Relaxed point defects in BN (F-43m)

Each is one defect in a periodic cell, named by the atoms that it adds and removes. Nearby atoms may have rearranged, and its site needn't be the most stable one. Unless it was free, the lattice is the bulk crystal's, which may come from another functional.

One interstitial H atom (B27HN27, net moment 1 μB), relaxed in r2SCAN with the lattice free:
55
Lattice="5.4301 0 -5.4301 -5.4301 -5.4301 0 0 5.4301 -5.4301" pbc="T T T"
B -0.007 0 -10.847
B 1.814 1.821 -10.847
N 0.903 0.91 -9.913
N 2.716 2.723 -9.945
N 4.521 4.527 -9.945
B -0.001 -1.805 -9.043
B 1.81 0.004 -9.035
B -0.003 1.816 -9.035
B 3.618 1.815 -9.043
N 0.904 -0.9 -8.138
N -0.907 0.911 -8.138
N 2.713 0.91 -8.138
N 0.903 2.72 -8.138
N 4.521 2.723 -8.141
N 2.716 4.527 -8.141
B -0.007 -3.609 -7.238
B -1.812 -1.805 -7.232
B 1.81 -1.797 -7.234
B -3.616 0 -7.238
B -0.002 0.005 -7.233
B 3.611 0.004 -7.234
B -1.804 1.816 -7.234
B 1.809 1.815 -7.233
B -0.003 3.618 -7.234
N 0.903 -2.676 -6.328
N -0.907 -0.9 -6.327
N 2.713 -0.9 -6.328
N -2.683 0.91 -6.328
N 0.903 0.91 -6.328
N 4.489 0.91 -6.328
N -0.907 2.72 -6.328
N 2.713 2.72 -6.327
N 0.903 4.496 -6.328
B -1.819 -3.614 -5.421
B -3.62 -1.813 -5.421
B -0.003 -1.797 -5.421
B 3.618 -1.805 -5.423
B -1.804 0.004 -5.421
B 1.809 0.005 -5.423
B -0.002 1.815 -5.423
N -0.906 -2.71 -4.518
N -2.717 -0.899 -4.518
N 0.903 -0.9 -4.518
N -0.907 0.91 -4.518
N 2.713 0.911 -4.518
N 0.904 2.72 -4.518
B -1.812 -5.424 -3.613
B -3.62 -3.614 -3.62
B -1.812 -1.805 -3.613
B 1.808 -1.805 -3.613
B -0.003 0.004 -3.62
N -2.717 -2.71 -2.707
N -0.906 -0.899 -2.707
N 0.903 0.91 -2.742
H -4.527 -4.52 -0.897
